Relaxed crystal structures

RuHg7As16 (P1), relaxed in r2SCAN+rVV10:
{"group": "P1", "cell": {"a": 9.568, "b": 8.287, "c": 9.123, "alpha": 84.55, "beta": 111.31, "gamma": 64.03}, "sites": [["Ru", "1a", 0.1694, 0.8723, 0.1591], ["Hg", "1a", 0.0434, 0.5128, 0.5034], ["Hg", "1a", -0.0091, 0.1079, 0.8542], ["Hg", "1a", 0.3513, 0.5608, 0.4209], ["Hg", "1a", 0.5422, 0.2625, 0.7205], ["Hg", "1a", 0.5127, 0.752, 0.25], ["Hg", "1a", 0.7756, 0.4074, 0.5494], ["Hg", "1a", 0.6763, 0.9381, 0.0144], ["As", "1a", 0.2006, 0.1178, 0.2578], ["As", "1a", 0.2588, 0.0883, 0.5555], ["As", "1a", 0.2666, 0.6534, 0.7597], ["As", "1a", 0.2053, 0.6425, 0.0056], ["As", "1a", 0.44, 0.2936, 0.0765], ["As", "1a", 0.4522, 0.185, 0.3418], ["As", "1a", 0.5165, 0.7676, 0.6448], ["As", "1a", 0.4997, 0.7217, 0.9066], ["As", "1a", 0.7397, 0.3981, 0.9854], ["As", "1a", 0.7287, 0.267, 0.2279], ["As", "1a", 0.7196, 0.8845, 0.4311], ["As", "1a", 0.75, 0.8435, 0.7201], ["As", "1a", 0.0066, 0.5188, 0.8789], ["As", "1a", -0.0304, 0.4663, 0.1334], ["As", "1a", -0.0352, -0.0793, 0.2645], ["As", "1a", 0.0618, 0.9741, 0.5636]]}

WHg7As16 (P1), relaxed in r2SCAN+rVV10:
{"group": "P1", "cell": {"a": 9.322, "b": 8.202, "c": 10.458, "alpha": 84.14, "beta": 117.25, "gamma": 65.9}, "sites": [["W", "1a", -0.3038, 1.1208, -0.0812], ["Hg", "1a", -0.0585, 0.5626, 0.4471], ["Hg", "1a", 0.0742, -0.0543, 1.0207], ["Hg", "1a", 0.2825, 0.6744, 0.3387], ["Hg", "1a", 0.3084, 0.2765, 0.7103], ["Hg", "1a", 0.5104, 0.7854, 0.1869], ["Hg", "1a", 0.5618, 0.3433, 0.6315], ["Hg", "1a", 0.8414, 0.7987, 0.1587], ["As", "1a", 0.2837, 0.1186, 0.2695], ["As", "1a", 0.2375, 0.0908, 0.4874], ["As", "1a", 0.2409, 0.6687, 0.753], ["As", "1a", 0.2674, 0.5586, -0.0065], ["As", "1a", 0.5272, 0.2003, 0.0601], ["As", "1a", 0.5076, 0.2317, 0.3754], ["As", "1a", 0.5187, 0.767, 0.6516], ["As", "1a", 0.4989, 0.7292, 0.88], ["As", "1a", 0.7489, 0.37, 1.0168], ["As", "1a", 0.7144, 0.3185, 0.2399], ["As", "1a", 0.7618, 0.9117, 0.5481], ["As", "1a", 0.7434, 0.8762, 0.7821], ["As", "1a", -0.0066, 0.5215, 0.8759], ["As", "1a", 0.0043, 0.4437, 0.1145], ["As", "1a", 0, -0.0038, 0.4053], ["As", "1a", -0.0036, 1.0111, 0.6411]]}

WHg7As16 (P1), relaxed in r2SCAN:
{"group": "P1", "cell": {"a": 9.537, "b": 8.911, "c": 10.588, "alpha": 79.02, "beta": 109.38, "gamma": 58.62}, "sites": [["W", "1a", 0.4831, 0.5057, 0.496], ["Hg", "1a", 0.0263, 0.464, 0.5351], ["Hg", "1a", 0.3633, 0.1281, 0.8752], ["Hg", "1a", 0.1075, 0.6683, 0.343], ["Hg", "1a", 0.5, 0.2775, 0.7214], ["Hg", "1a", 0.4782, 0.7278, 0.2744], ["Hg", "1a", 0.8623, 0.3224, 0.6594], ["Hg", "1a", 0.7051, 0.8126, 0.1962], ["As", "1a", 0.1462, 0.1588, 0.2389], ["As", "1a", 0.3493, 0.0662, 0.5028], ["As", "1a", 0.1404, 0.664, 0.7485], ["As", "1a", 0.346, 0.6031, 0.0021], ["As", "1a", 0.3944, 0.3057, 0.1365], ["As", "1a", 0.5758, 0.2597, 0.3989], ["As", "1a", 0.4079, 0.7447, 0.5978], ["As", "1a", 0.6016, 0.6883, 0.8616], ["As", "1a", 0.6465, 0.395, 0.9988], ["As", "1a", 0.8479, 0.3446, 0.2495], ["As", "1a", 0.6439, 0.9315, 0.495], ["As", "1a", 0.8432, 0.8383, 0.7601], ["As", "1a", -0.0909, 0.5197, 0.8687], ["As", "1a", 0.0844, 0.4734, 0.125], ["As", "1a", -0.1279, 0.0624, 0.377], ["As", "1a", 0.1172, 0.9488, 0.63]]}

RhHg7As16 (P1), relaxed in r2SCAN+rVV10:
{"group": "P1", "cell": {"a": 9.496, "b": 8.866, "c": 9.487, "alpha": 85.14, "beta": 110.94, "gamma": 58.21}, "sites": [["Rh", "1a", -0.2734, 1.1154, -0.0697], ["Hg", "1a", 0.0388, 0.5318, 0.4994], ["Hg", "1a", 0.2605, 0.1198, 0.897], ["Hg", "1a", 0.4023, 0.6572, 0.3749], ["Hg", "1a", 0.4611, 0.3511, 0.6307], ["Hg", "1a", 0.6235, 0.7494, 0.2548], ["Hg", "1a", 1.1073, -0.0551, 1.0395], ["Hg", "1a", 0.928, 0.792, 0.1937], ["As", "1a", 0.272, 0.1422, 0.275], ["As", "1a", 0.2208, 0.1203, 0.5137], ["As", "1a", 0.2492, 0.6685, 0.745], ["As", "1a", 0.2621, 0.5508, -0.0037], ["As", "1a", 0.5475, 0.2104, 0.0796], ["As", "1a", 0.4665, 0.2539, 0.3651], ["As", "1a", 0.5245, 0.7974, 0.6568], ["As", "1a", 0.4895, 0.7133, 0.8905], ["As", "1a", 0.7547, 0.3622, 0.995], ["As", "1a", 0.7174, 0.3324, 0.2378], ["As", "1a", 0.75, 0.9316, 0.533], ["As", "1a", 0.7349, 0.8906, 0.7908], ["As", "1a", -0.0033, 0.5351, 0.8677], ["As", "1a", -0.0257, 0.4591, 0.1119], ["As", "1a", 0.019, 0.017, 0.3998], ["As", "1a", -0.0269, 1.008, 0.6401]]}

PdHg8As15 (P1), relaxed in r2SCAN+rVV10:
{"group": "P1", "cell": {"a": 9.566, "b": 8.624, "c": 9.647, "alpha": 85.38, "beta": 119.66, "gamma": 66.91}, "sites": [["Hg", "1a", 0, 0, 0], ["Hg", "1a", 0.0794, 0.3964, 0.5681], ["Hg", "1a", 0.2224, 0.1195, 0.8833], ["Hg", "1a", 0.2523, 0.6372, 0.3381], ["Hg", "1a", 0.485, 0.2919, 0.6634], ["Hg", "1a", 0.487, 0.7617, 0.2403], ["Hg", "1a", 0.7175, 0.3976, 0.5591], ["Hg", "1a", 0.8347, 0.7155, 0.2426], ["Pd", "1a", 0.2453, 0.1183, 0.1801], ["As", "1a", 0.2418, 0.0968, 0.4369], ["As", "1a", 0.2473, 0.6684, 0.7172], ["As", "1a", 0.2609, 0.5886, -0.0226], ["As", "1a", 0.499, 0.2691, 0.0768], ["As", "1a", 0.4817, 0.2146, 0.3214], ["As", "1a", 0.5047, 0.792, 0.6092], ["As", "1a", 0.5026, 0.7386, 0.8635], ["As", "1a", 0.7422, 0.4165, 0.9608], ["As", "1a", 0.7491, 0.3473, 0.2182], ["As", "1a", 0.7519, 0.9131, 0.4879], ["As", "1a", 0.7531, 0.8771, 0.7474], ["As", "1a", -0.0174, 0.5514, 0.8404], ["As", "1a", 0.0233, 0.4439, 0.1069], ["As", "1a", -0.0106, 0.0245, 0.339], ["As", "1a", 0.0061, 0.9873, 0.6059]]}

HfHg7As16 (P1), relaxed in r2SCAN+rVV10:
{"group": "P1", "cell": {"a": 9.559, "b": 8.869, "c": 8.841, "alpha": 89.59, "beta": 114.54, "gamma": 61.54}, "sites": [["Hf", "1a", -0.0824, 0.8315, 0.0881], ["Hg", "1a", -0.0344, 0.4764, 0.5], ["Hg", "1a", 0.1539, 0.1761, 0.7899], ["Hg", "1a", 0.2656, 0.5819, 0.3977], ["Hg", "1a", 0.3458, 0.3362, 0.6874], ["Hg", "1a", 0.5995, 0.5956, 0.3809], ["Hg", "1a", 0.6389, 0.2941, 0.5852], ["Hg", "1a", 0.957, 1.097, -0.0752], ["As", "1a", 0.3569, -0.0455, 0.1962], ["As", "1a", 0.2769, 0.0883, 0.4161], ["As", "1a", 0.246, 0.7036, 0.7672], ["As", "1a", 0.2244, 0.657, 0.0348], ["As", "1a", 0.5954, 0.1388, 0.0117], ["As", "1a", 0.5339, 0.0942, 0.2538], ["As", "1a", 0.508, 0.7957, 0.639], ["As", "1a", 0.4687, 0.7925, 0.8996], ["As", "1a", 0.7196, 0.4729, 0.9568], ["As", "1a", 0.7148, 0.3161, 0.1861], ["As", "1a", 0.8402, 0.8298, 0.3598], ["As", "1a", 0.75, 0.8624, 0.7407], ["As", "1a", 0.0152, 0.5548, 0.8935], ["As", "1a", -0.0209, 0.4949, 0.1452], ["As", "1a", 0.024, 0.0328, 0.3156], ["As", "1a", -0.0311, 0.9797, 0.5565]]}

AgHg7As16 (P1), relaxed in r2SCAN+rVV10:
{"group": "P1", "cell": {"a": 9.508, "b": 8.032, "c": 10.951, "alpha": 80.07, "beta": 118.99, "gamma": 69}, "sites": [["Ag", "1a", -0.3247, 1.0926, -0.1081], ["Hg", "1a", -0.0082, 0.5167, 0.48], ["Hg", "1a", 0.3058, 0.1775, 0.8084], ["Hg", "1a", 0.194, 0.7203, 0.2656], ["Hg", "1a", 0.4039, 0.407, 0.5923], ["Hg", "1a", 0.4289, 0.8662, 0.1159], ["Hg", "1a", 0.6472, 0.5347, 0.454], ["Hg", "1a", 0.7926, 0.8226, 0.1678], ["As", "1a", 0.2679, 0.0989, 0.2758], ["As", "1a", 0.25, 0.0886, 0.4967], ["As", "1a", 0.2441, 0.6416, 0.7729], ["As", "1a", 0.2422, 0.5981, 0.002], ["As", "1a", 0.5024, 0.2504, 0.1484], ["As", "1a", 0.4877, 0.2264, 0.3711], ["As", "1a", 0.5156, 0.7445, 0.6521], ["As", "1a", 0.5121, 0.6965, 0.88], ["As", "1a", 0.757, 0.3412, 1.014], ["As", "1a", 0.7492, 0.3383, 0.2379], ["As", "1a", 0.7644, 0.8907, 0.5375], ["As", "1a", 0.7517, 0.8452, 0.7617], ["As", "1a", 0.0068, 0.4959, 0.8923], ["As", "1a", -0.0012, 0.4393, 0.1174], ["As", "1a", 0.0083, -0.0061, 0.4138], ["As", "1a", -0.0014, 0.9968, 0.6363]]}

AuHg8As15 (Cm), relaxed in r2SCAN+rVV10:
{"group": "Cm", "cell": {"a": 11.727, "b": 14.912, "c": 8.71, "beta": 132.18}, "sites": [["Au", "2a", 0, 0, 0], ["Hg", "2a", 0.1434, 0, 0.6457], ["Hg", "2a", 0.6679, 0, 0.6799], ["Hg", "4b", 0.1548, 0.2417, 0.6714], ["Hg", "4b", 0.3917, 0.1223, 0.1492], ["Hg", "4b", 0.4081, 0.3853, 0.162], ["As", "2a", 0.2973, 0, 0.337], ["As", "2a", 0.5091, 0, 0.9897], ["As", "2a", 0.7832, 0, 0.3304], ["As", "4b", 0.0153, 0.2486, 0.992], ["As", "4b", 0.0294, 0.1239, 0.8185], ["As", "4b", 0.0472, 0.3741, 0.8343], ["As", "4b", 0.2567, 0.3691, 0.4911], ["As", "4b", 0.2728, 0.1257, 0.4996], ["As", "4b", 0.2951, 0.2507, 0.3215]]}

HgAs2 (P-3m1), no spin, relaxed in r2SCAN+rVV10:
{"group": "P-3m1", "cell": {"a": 3.551, "c": 7.384}, "sites": [["Hg", "1a", 0, 0, 0], ["As", "2d", "1/3", "2/3", 0.4067]]}

PtHg7As16 (P-1), relaxed in r2SCAN+rVV10:
{"group": "P-1", "cell": {"a": 8.095, "b": 8.835, "c": 9.164, "alpha": 104.88, "beta": 111.84, "gamma": 102.94}, "sites": [["Pt", "1a", 0, 0, 0], ["Hg", "1e", 0.5, 0.5, 0], ["Hg", "2i", 0.1545, 0.6501, 0.7524], ["Hg", "2i", 0.2456, 0.2043, 0.506], ["Hg", "2i", 0.4138, 0.8497, 0.2531], ["As", "2i", 0.0122, 0.3595, 0.0019], ["As", "2i", 0.0881, 0.2689, 0.7558], ["As", "2i", 0.1191, 0.0075, 0.7942], ["As", "2i", 0.2194, 0.5373, 0.4539], ["As", "2i", 0.2473, 0.8201, 0.4573], ["As", "2i", 0.327, 0.1708, 0.2155], ["As", "2i", 0.3385, 0.4575, 0.2383], ["As", "2i", 0.4886, 0.1398, 0.0001]]}
